Relaxed point defects in LaTlO3 (P63cm)

Each is one defect in a periodic cell, named by the atoms that it adds and removes. Nearby atoms may have rearranged, and its site needn't be the most stable one. Unless it was free, the lattice is the bulk crystal's, which may come from another functional.

La in place of one O atom (La19O53Tl18, charge -2, atomic moments summing to 0.8 μB), relaxed in r2SCAN:
90
Lattice="10.1936 5.8853 0 0 11.7706 0 0 0 12.4481" pbc="T T T"
Tl 5.736 13.714 0.013
Tl 2.802 7.452 0.065
Tl 5.478 9.898 0.09
Tl 9.143 11.819 0.055
O 6.794 7.906 0.302
O 10.126 9.784 0.284
O 3.657 2.23 0.5
O 6.693 3.971 0.463
O 0.224 7.754 0.566
La 1.297 9.919 1.003
O 2.296 4.165 2.149
O 5.453 5.915 2.127
O 9.141 7.652 2.154
O 8.916 11.775 2.248
O 5.81 13.606 2.214
O 5.527 9.929 2.252
O 9.478 15.788 2.525
O 2.045 11.444 2.607
O 2.102 8.317 2.844
La 3.416 1.976 2.941
La 6.754 7.843 2.868
La 10.18 9.793 2.888
La 6.808 3.939 2.968
La 3.369 5.962 3.343
La 6.774 11.776 3.309
La 10.077 13.599 3.286
La 10.085 6.026 3.566
La 3.578 9.872 3.69
O 4.576 3.848 4.025
O 1.239 2.19 4.079
O 1.013 5.742 4.093
O 7.654 5.925 4.085
O 7.986 9.607 4.07
O 7.851 13.861 4.141
O 4.763 7.805 4.186
O 4.498 12.045 4.2
O 3.382 5.879 5.891
O 6.825 11.685 5.851
O 10.032 6.087 5.988
Tl 1.12 9.778 6.069
O 3.663 9.825 6.131
Tl 1.116 2.026 6.214
Tl 4.521 3.913 6.155
Tl 1.124 5.773 6.234
Tl 7.819 5.92 6.223
Tl 7.914 9.769 6.239
Tl 4.562 7.798 6.346
Tl 7.866 13.659 6.258
Tl 4.631 11.813 6.355
O 10.095 13.511 6.378
O 3.399 1.972 6.521
O 6.768 15.673 6.477
O 10.127 9.798 6.556
O 6.788 7.868 6.651
O 1.006 1.882 8.324
O 4.447 4.057 8.291
O 7.999 5.876 8.347
O 1.171 9.824 8.325
O 1.283 5.758 8.371
O 7.855 9.933 8.429
O 7.78 13.491 8.356
O 4.437 7.779 8.464
O 4.698 11.693 8.465
La 0.066 7.792 9.038
La 3.375 13.717 9.065
La 6.777 15.652 9.072
La 6.794 7.846 9.25
La 10.173 9.761 9.243
La 10.168 17.536 9.38
La 3.394 5.837 9.475
La 3.326 9.813 9.55
La 6.811 11.734 9.655
O 2.283 11.884 10.023
O 8.977 15.474 9.951
O 2.146 3.658 10.275
O 5.901 5.854 10.257
O 2.152 7.833 10.284
O 9.022 7.848 10.328
O 9.237 11.802 10.349
O 5.589 13.855 10.297
O 5.646 9.647 10.406
O 3.642 5.43 11.836
Tl 1.976 12.618 12.142
O 9.877 17.143 12.146
O 3.288 10.343 12.205
O 6.832 11.732 12.229
Tl 8.712 15.19 12.159
Tl 2.219 3.907 12.442
Tl 5.753 5.904 12.407
Tl 9.084 7.643 12.444

Tl in place of one O atom (La18O53Tl19, charge +1), loosely relaxed in r2SCAN:
90
Lattice="10.1936 5.8853 0 0 11.7706 0 0 0 12.4481" pbc="T T T"
Tl 2.259 3.891 0.03
Tl 5.613 5.885 0.024
Tl 2.258 7.879 0.028
Tl 9.113 11.77 0.013
Tl 5.76 9.742 0.054
Tl 5.761 13.8 0.055
O 6.807 3.946 0.336
O 6.808 7.825 0.332
O 0.004 3.911 0.369
O 0.006 7.857 0.367
O 3.34 2.013 0.532
O 3.327 9.76 0.528
Tl 1.588 11.771 1.003
O 2.315 4.063 2.235
O 5.521 5.886 2.151
O 9.15 7.646 2.163
O 2.316 7.705 2.24
O 5.779 9.905 2.213
O 8.949 11.769 2.201
O 5.785 13.633 2.213
O 9.154 15.894 2.159
La 0.007 3.912 2.968
La 6.814 7.837 2.955
La 0.009 7.854 2.97
La 6.817 15.701 2.957
La 3.484 2.09 3.071
La 3.483 9.677 3.072
La 3.374 5.884 3.317
La 6.835 11.769 3.313
La 9.956 5.887 3.612
O 1.215 1.957 4.044
O 1.213 9.812 4.046
O 4.3 11.769 4.014
O 4.648 3.819 4.094
O 0.964 5.885 4.105
O 4.647 7.946 4.097
O 8.024 9.636 4.103
O 8.024 13.903 4.104
O 7.681 5.884 4.182
O 3.394 5.883 5.845
O 6.778 11.769 5.811
O 10.106 5.885 6.03
Tl 1.105 1.981 6.196
Tl 4.541 3.97 6.239
Tl 1.121 5.883 6.226
Tl 4.54 7.797 6.24
Tl 1.103 9.788 6.196
Tl 7.913 9.809 6.23
Tl 4.53 11.77 6.168
Tl 7.913 13.73 6.23
Tl 7.837 5.885 6.337
O 3.392 1.989 6.409
O 3.392 9.78 6.409
O 10.181 9.806 6.502
O 10.182 13.732 6.503
O 6.775 3.916 6.586
O 6.775 7.854 6.589
O 1.034 1.881 8.328
O 1.031 9.888 8.328
O 4.699 11.771 8.309
O 4.434 4.089 8.377
O 1.282 5.882 8.363
O 4.433 7.676 8.376
O 7.825 9.954 8.373
O 7.824 13.584 8.373
O 8.014 5.882 8.469
La 3.356 2.002 9.016
La 3.354 9.767 9.013
La 6.771 3.914 9.218
La 6.771 7.854 9.22
La 10.178 9.819 9.167
La 10.179 13.717 9.166
La 0.018 11.769 9.531
La 3.355 5.884 9.613
La 6.805 11.769 9.57
O 2.353 11.768 10.056
O 2.179 3.766 10.315
O 2.178 8.002 10.309
O 8.965 8.02 10.309
O 5.531 9.658 10.335
O 9.23 11.769 10.298
O 5.532 13.879 10.337
O 8.966 15.517 10.31
O 5.773 5.884 10.362
Tl 3.886 11.767 11.644
O 10.074 5.884 12.003
O 3.339 5.885 12.167
O 6.913 11.772 12.163
Tl 9.043 7.872 12.441
Tl 9.043 15.667 12.44

Tl in place of one O atom (La18O53Tl19, charge +3), loosely relaxed in r2SCAN:
90
Lattice="10.1936 5.8853 0 0 11.7706 0 0 0 12.4481" pbc="T T T"
Tl 2.804 3.953 0.079
Tl 8.821 7.371 0.078
Tl 8.767 12.218 0.078
O 6.794 3.922 0.325
O 6.735 7.803 0.331
O 3.396 9.808 0.277
O 3.467 13.702 0.331
O 10.184 13.806 0.332
O 2.242 4.047 2.144
O 5.496 5.853 2.132
O 2.343 7.707 2.094
O 9.18 7.803 2.144
O 5.743 9.947 2.095
O 8.962 11.688 2.144
O 2.103 11.772 2.094
O 5.774 13.605 2.133
O 9.114 15.853 2.133
La 3.397 9.809 2.912
La 6.794 3.923 2.992
La 6.766 7.843 2.964
La 0.011 7.872 2.965
La 3.414 13.707 2.964
La 0 3.923 3.255
La 3.413 5.891 3.334
La 6.782 11.78 3.333
La 10.19 17.639 3.332
O 1.258 2.021 4.068
O 4.586 3.78 4.089
O 7.775 5.907 4.089
O 1.018 5.962 4.068
O 4.601 7.989 4.066
O 1.222 9.673 4.066
O 7.918 9.67 4.067
O 4.369 11.76 4.067
O 8.023 13.854 4.089
O 3.427 5.903 5.884
O 0 11.735 5.881
O 6.765 11.787 5.881
Tl 1.196 1.871 6.173
O 0 3.922 6.206
Tl 4.53 3.918 6.225
Tl 7.924 5.887 6.224
Tl 1.177 5.984 6.173
Tl 4.526 7.863 6.22
Tl 1.148 9.804 6.219
Tl 7.819 9.798 6.172
Tl 4.518 11.759 6.22
Tl 7.932 13.735 6.225
O 6.795 3.923 6.554
O 6.767 7.835 6.56
O 0.004 7.877 6.56
O 3.398 9.809 6.569
O 3.422 13.714 6.562
O 1.048 1.833 8.307
O 1.281 5.873 8.308
O 7.862 9.942 8.307
O 4.408 4.045 8.388
O 8.095 5.929 8.387
O 4.466 7.728 8.401
O 1.059 9.921 8.4
O 4.666 11.774 8.401
O 7.882 13.564 8.387
La 0 3.92 8.722
La 6.795 3.922 9.144
La 6.788 7.848 9.17
La 0.005 7.851 9.169
La 3.398 9.809 9.183
La 3.399 13.724 9.17
La 3.407 5.904 9.501
La 0.011 11.75 9.502
La 6.774 11.766 9.502
O 5.85 5.885 10.292
O 2.178 7.954 10.32
O 5.613 9.677 10.321
O 2.401 11.791 10.32
O 5.569 13.891 10.292
O 8.968 15.531 10.293
O 1.987 3.788 10.433
O 9.084 8.153 10.432
O 9.318 11.595 10.432
Tl 0.004 3.924 11.815
O 3.475 5.92 12.032
O 6.726 11.819 12.034
O 10.185 17.569 12.034
Tl 5.692 5.852 12.429
Tl 2.274 7.865 12.43
Tl 5.64 9.808 12.43
Tl 2.276 11.753 12.429
Tl 5.677 13.773 12.43
Tl 9.017 15.685 12.43

Tl in place of one O atom (La18O53Tl19, charge +5), loosely relaxed in r2SCAN:
90
Lattice="10.1936 5.8853 0 0 11.7706 0 0 0 12.4481" pbc="T T T"
Tl 5.669 9.85 0.038
Tl 5.634 13.678 0.002
Tl 9.102 11.855 0.08
O 6.828 7.891 0.242
O 6.686 3.919 0.333
O 0.312 11.587 0.279
O 10.161 9.841 0.361
O 3.325 13.638 0.534
O 3.078 10.103 0.676
Tl 1.025 9.719 1.352
O 2.354 4.046 2.125
O 5.514 5.912 2.102
O 9.122 7.707 2.109
O 2.203 7.805 2.109
O 5.672 9.916 2.136
O 5.719 13.636 2.13
O 9.14 15.696 2.099
O 9.002 11.915 2.203
La 6.76 3.919 2.927
La 6.804 7.861 2.87
La 10.192 9.821 2.923
La 3.466 2.077 3.069
La 3.402 5.86 3.289
La 6.807 11.79 3.287
La 3.598 9.732 3.364
La 9.99 5.998 3.475
La 10.099 13.614 3.497
O 1.234 9.95 3.765
O 1.191 2.002 4.001
O 4.61 3.847 4.027
O 8.002 9.687 4.041
O 4.394 11.831 4.033
O 1.054 5.765 4.138
O 7.749 5.893 4.082
O 4.682 7.858 4.095
O 7.848 13.88 4.155
O 6.818 11.762 5.841
O 3.412 5.871 5.871
O 0.039 7.905 5.962
O 10.17 17.635 6.005
Tl 1.139 2.045 6.149
O 3.385 9.78 6.14
Tl 4.548 3.95 6.199
Tl 7.827 5.909 6.226
Tl 4.596 7.761 6.248
Tl 1.138 9.828 6.152
Tl 7.931 9.819 6.229
Tl 4.582 11.812 6.188
Tl 1.169 5.876 6.297
Tl 7.896 13.726 6.307
O 3.417 1.996 6.363
O 10.181 9.84 6.541
O 6.77 3.927 6.551
O 6.814 7.888 6.57
O 1.087 1.927 8.274
O 1.08 9.769 8.319
O 4.721 11.754 8.303
O 4.449 4.054 8.354
O 7.984 5.934 8.351
O 1.226 5.984 8.425
O 4.509 7.728 8.373
O 7.863 9.918 8.449
O 7.984 13.617 8.426
La 3.416 1.983 9.028
La 3.425 9.788 9.023
La 6.767 3.945 9.139
La 0.002 3.946 9.196
La 0.015 11.77 9.189
La 6.812 7.863 9.263
La 3.433 5.855 9.516
La 0.049 7.882 9.49
La 6.825 11.771 9.589
O 2.355 11.756 10.038
O 8.981 15.776 10.224
O 2.209 3.726 10.333
O 5.814 5.876 10.309
O 2.386 8.018 10.349
O 5.541 13.84 10.341
O 9.138 7.816 10.365
O 5.465 9.741 10.412
O 9.224 11.766 10.417
O 3.434 5.762 12.084
Tl 2.41 11.964 12.11
O 6.837 11.776 12.17
Tl 8.759 15.738 12.296
Tl 2.204 3.873 12.443
Tl 5.681 5.939 12.423
Tl 2.438 7.642 12.411
Tl 9.111 7.85 12.445
O 0.093 8.087 12.353

Tl in place of one O atom (La18O53Tl19, charge -1), loosely relaxed in r2SCAN:
90
Lattice="10.1936 5.8853 0 0 11.7706 0 0 0 12.4481" pbc="T T T"
Tl 1.2 4.821 0.033
Tl 9.321 8.196 0.018
Tl 8.926 12.013 0.004
Tl 5.843 13.549 0.023
Tl 9.02 15.818 0.001
O 6.894 7.881 0.335
O 3.347 9.806 0.303
O 10.117 13.882 0.338
O 6.845 15.667 0.284
O 3.603 13.23 0.374
O 2.21 3.986 2.025
O 5.505 5.867 2.115
O 5.683 9.934 2.115
O 8.918 11.655 2.145
O 2.271 7.716 2.161
O 2.012 11.683 2.203
O 5.798 13.588 2.18
O 9.084 15.83 2.227
O 9.123 7.78 2.496
La 6.807 7.837 2.929
La 3.345 9.787 2.95
La 3.353 13.655 2.861
La 6.76 3.908 2.96
La 10.16 13.736 2.957
La 3.359 5.86 3.262
La 10.157 9.734 3.342
La 6.75 11.747 3.343
La 10.14 5.878 3.366
O 4.519 3.753 4.038
O 1.32 2.041 4.14
O 7.667 5.842 4.123
O 0.986 5.921 4.096
O 4.564 7.94 4.068
O 1.178 9.611 4.121
O 7.872 9.708 4.128
O 4.339 11.763 4.064
O 7.986 13.822 4.089
O 3.371 5.85 5.834
O 10.149 5.894 5.899
O 6.72 11.771 5.895
Tl 1.148 1.913 6.249
Tl 4.468 3.894 6.207
Tl 1.125 5.891 6.231
Tl 7.857 5.851 6.209
Tl 4.489 7.83 6.192
Tl 1.091 9.791 6.209
Tl 7.847 9.803 6.234
O 10.157 9.78 6.242
Tl 4.472 11.772 6.213
Tl 7.879 13.718 6.21
O 6.704 3.87 6.508
O 6.747 7.845 6.544
O 3.376 9.812 6.506
O 10.144 13.696 6.541
O 3.396 13.715 6.606
O 7.996 5.801 8.309
O 4.372 7.697 8.33
O 0.998 9.942 8.311
O 7.853 9.978 8.337
O 7.79 13.582 8.346
O 1.076 1.886 8.369
O 4.379 4.046 8.399
O 1.233 5.821 8.362
O 4.624 11.767 8.38
La 6.787 7.824 9.127
La 3.325 9.813 9.13
La 10.143 9.761 9.139
La 10.126 13.744 9.133
La 3.357 1.945 9.235
La 6.742 3.892 9.16
La 10.111 5.901 9.523
La 6.741 11.75 9.491
La 3.355 5.919 9.553
O 8.933 7.924 10.003
O 2.068 8.025 10.222
O 2.331 11.74 10.233
O 5.815 5.884 10.269
O 5.536 9.644 10.296
O 9.149 11.768 10.299
O 5.588 13.812 10.314
O 8.939 15.555 10.251
O 2.142 3.808 10.481
O 3.465 6.233 12.041
O 10.137 5.911 12.077
O 6.806 11.643 12.057
Tl 3.845 3.786 12.378
Tl 5.811 6.019 12.41
Tl 2.189 7.963 12.407
Tl 5.608 9.703 12.428
Tl 2.148 11.695 12.427

Tl in place of one O atom (La18O53Tl19, charge -3), loosely relaxed in r2SCAN:
90
Lattice="10.1936 5.8853 0 0 11.7706 0 0 0 12.4481" pbc="T T T"
Tl 8.56 6.894 0.033
Tl 5.793 13.657 0.002
Tl 3.505 4.043 0.072
O 3.58 13.325 0.308
O 10.132 13.613 0.318
O 6.828 15.642 0.287
O 6.467 8.035 0.405
O 3.403 9.765 0.373
O 2.159 4.032 2.105
O 5.483 5.883 2.167
O 2.277 7.761 2.19
O 9.156 7.87 2.197
O 5.658 10.069 2.223
O 2.056 11.76 2.228
O 5.74 13.656 2.215
O 9.102 15.835 2.165
O 8.92 11.753 2.436
La 3.349 1.949 2.893
La 6.763 3.969 2.942
La 6.746 7.925 2.9
La 10.138 13.722 2.925
La 3.349 9.833 2.987
La 10.142 9.84 3.217
La 3.349 5.903 3.276
La 10.147 5.926 3.301
La 6.782 11.818 3.344
O 1.238 2.087 4.133
O 4.529 3.806 4.061
O 1.027 5.945 4.126
O 7.72 5.953 4.065
O 4.587 7.988 4.071
O 7.892 9.641 4.145
O 1.151 9.693 4.1
O 4.297 11.843 4.124
O 7.968 13.969 4.114
O 3.403 5.928 5.83
O 10.143 5.934 5.839
O 6.776 11.802 5.863
Tl 1.13 1.965 6.238
Tl 4.484 3.966 6.204
Tl 1.142 5.937 6.224
Tl 7.89 5.944 6.194
Tl 4.521 7.869 6.209
Tl 1.095 9.839 6.184
Tl 7.861 9.839 6.239
Tl 4.504 11.828 6.216
Tl 7.885 13.794 6.192
O 10.16 9.844 6.396
O 6.732 4.01 6.492
O 3.389 9.824 6.482
O 10.164 13.747 6.516
O 3.382 2.025 6.581
O 6.753 7.873 6.577
O 1.322 5.893 8.325
O 8.079 5.938 8.339
O 7.827 9.933 8.35
O 1.025 10.022 8.278
O 4.695 11.826 8.317
O 7.762 13.666 8.277
O 1.047 1.884 8.353
O 4.4 4.125 8.365
O 4.446 7.74 8.362
La 6.758 3.974 9.12
La 3.381 9.862 9.1
La 10.164 9.867 9.094
La 10.136 13.754 9.104
La 3.393 2.015 9.196
La 6.812 7.889 9.204
La 0.006 0.012 9.526
La 6.823 11.819 9.537
La 3.365 5.967 9.566
O 9.167 11.838 10.021
O 5.835 5.918 10.237
O 2.075 8.113 10.205
O 5.553 9.755 10.249
O 2.456 11.814 10.155
O 8.899 15.536 10.195
O 9.047 8.02 10.305
O 5.601 13.896 10.258
O 2.12 3.839 10.384
O 0.305 11.222 11.924
O 3.535 6.393 11.969
O 6.89 11.774 12.101
Tl 0.812 2.762 12.299
Tl 5.715 5.986 12.417
Tl 2.133 7.953 12.415
Tl 5.614 9.957 12.438
Tl 9.277 11.333 12.436
Tl 2.338 11.622 12.404
Tl 9.036 15.496 12.395

Tl in place of one O atom (La18O53Tl19, charge +2, atomic moments summing to 0.9 μB), loosely relaxed in r2SCAN:
90
Lattice="10.1936 5.8853 0 0 11.7706 0 0 0 12.4481" pbc="T T T"
Tl 2.266 3.865 0.012
Tl 5.604 5.885 0.022
Tl 2.269 7.903 0.011
Tl 9.1 11.77 0.013
Tl 5.779 9.742 0.072
Tl 5.778 13.798 0.071
O 6.81 3.941 0.32
O 6.812 7.83 0.318
O 0.006 3.905 0.364
O 0.009 7.863 0.361
O 3.337 9.879 0.502
O 3.342 13.66 0.502
Tl 1.545 11.768 1.063
O 5.527 5.886 2.141
O 2.345 4.016 2.18
O 9.148 7.641 2.17
O 2.347 7.752 2.183
O 5.771 9.906 2.216
O 8.941 11.77 2.173
O 5.774 13.633 2.214
O 9.151 15.899 2.166
La 0.007 3.904 2.957
La 6.815 7.839 2.96
La 0.009 7.863 2.955
La 6.815 15.699 2.961
La 3.491 2.073 3.1
La 3.492 9.694 3.104
La 3.381 5.884 3.287
La 6.84 11.77 3.326
La 9.953 5.886 3.629
O 1.214 1.967 4.049
O 4.325 11.77 4.027
O 4.638 3.829 4.086
O 0.986 5.884 4.075
O 4.637 7.934 4.09
O 8.03 9.642 4.103
O 1.212 9.801 4.05
O 8.03 13.896 4.103
O 7.673 5.883 4.187
O 3.392 5.883 5.833
O 6.791 11.77 5.825
O 10.098 5.885 6.037
Tl 1.103 1.987 6.197
Tl 4.548 3.985 6.236
Tl 1.122 5.883 6.216
Tl 4.547 7.781 6.239
Tl 1.101 9.782 6.197
Tl 7.919 9.809 6.234
Tl 4.543 11.77 6.172
Tl 7.92 13.731 6.234
O 3.4 2.001 6.385
Tl 7.832 5.885 6.35
O 3.399 9.768 6.385
O 10.182 9.812 6.509
O 10.184 13.726 6.511
O 6.779 3.916 6.595
O 6.779 7.854 6.596
O 1.035 1.871 8.331
O 1.033 9.897 8.331
O 4.696 11.77 8.299
O 4.447 4.091 8.382
O 1.279 5.881 8.369
O 4.446 7.676 8.383
O 7.822 9.943 8.384
O 7.822 13.596 8.384
O 7.998 5.885 8.49
La 3.362 2.009 8.977
La 3.362 9.759 8.976
La 6.772 3.914 9.242
La 6.772 7.855 9.243
La 10.175 9.815 9.174
La 10.177 13.721 9.173
La 0.002 11.769 9.538
La 3.359 5.884 9.613
La 6.804 11.77 9.55
O 2.393 11.769 10.063
O 2.191 3.746 10.322
O 2.191 8.022 10.319
O 8.969 8.015 10.31
O 9.216 11.768 10.321
O 8.969 15.521 10.31
O 5.772 5.884 10.368
O 5.472 9.731 10.372
O 5.472 13.811 10.371
Tl 3.837 11.767 11.651
O 10.086 5.883 12.002
O 6.85 11.77 12.147
O 3.331 5.884 12.162
Tl 9.052 7.866 12.445
Tl 9.051 15.672 12.442

Tl in place of one O atom (La18O53Tl19, charge +4, atomic moments summing to 0.8 μB), loosely relaxed in r2SCAN:
90
Lattice="10.1936 5.8853 0 0 11.7706 0 0 0 12.4481" pbc="T T T"
Tl 5.649 9.843 0.04
Tl 5.626 13.671 0.003
Tl 9.096 11.835 0.071
O 6.677 3.916 0.338
O 6.828 7.895 0.267
O 10.152 9.82 0.38
O 3.298 10.088 0.511
O 3.315 13.649 0.544
Tl 1.07 9.927 1.31
O 2.355 4.046 2.125
O 5.526 5.909 2.105
O 9.155 7.656 2.138
O 2.27 7.811 2.128
O 5.725 13.63 2.128
O 9.124 15.792 2.123
O 5.702 9.898 2.184
O 9.01 11.904 2.197
La 0.006 3.918 2.93
La 6.765 3.924 2.93
La 6.828 7.852 2.877
La 3.469 2.074 3.069
La 3.41 5.866 3.281
La 3.599 9.708 3.348
La 6.818 11.776 3.281
La 10.137 13.645 3.429
La 9.983 5.978 3.569
O 1.239 9.914 3.891
O 1.21 1.996 4.029
O 4.612 3.837 4.024
O 8.024 9.684 4.036
O 4.376 11.818 4.024
O 1.056 5.784 4.116
O 7.729 5.885 4.131
O 4.687 7.859 4.107
O 7.885 13.882 4.136
O 6.811 11.752 5.813
O 3.415 5.865 5.867
O 10.156 5.875 6.019
O 0.038 7.886 5.968
Tl 1.138 2.02 6.185
Tl 4.544 3.954 6.205
Tl 1.137 9.826 6.196
O 3.404 9.781 6.201
Tl 7.932 9.817 6.218
Tl 4.578 11.799 6.182
Tl 1.163 5.876 6.273
Tl 7.831 5.905 6.277
Tl 4.589 7.764 6.258
Tl 7.906 13.719 6.279
O 3.423 1.996 6.387
O 6.759 3.918 6.549
O 10.184 9.832 6.521
O 6.812 7.893 6.565
O 1.067 1.895 8.308
O 4.731 11.76 8.301
O 4.438 4.067 8.371
O 8.005 5.919 8.392
O 1.231 5.975 8.408
O 4.488 7.715 8.382
O 1.064 9.8 8.358
O 7.859 9.941 8.42
O 7.962 13.594 8.394
La 3.413 1.981 9.022
La 3.427 9.793 9.044
La 6.762 3.933 9.134
La 10.185 9.823 9.177
La 6.808 7.874 9.255
La 0.036 7.87 9.445
La 0.003 11.769 9.383
La 3.418 5.864 9.541
La 6.816 11.761 9.587
O 2.417 11.771 10.03
O 8.936 15.679 10.211
O 2.195 3.723 10.342
O 5.811 5.878 10.317
O 9.063 7.914 10.323
O 5.533 13.836 10.348
O 2.342 8.016 10.357
O 5.506 9.726 10.372
O 9.223 11.762 10.406
O 3.419 5.788 12.097
Tl 2.416 11.961 12.114
O 0.158 11.685 12.209
O 6.829 11.762 12.178
Tl 8.754 15.682 12.307
Tl 2.201 3.887 12.446
Tl 5.673 5.941 12.426
Tl 2.397 7.682 12.434
Tl 9.104 7.832 12.439
O 0.062 8.069 12.423
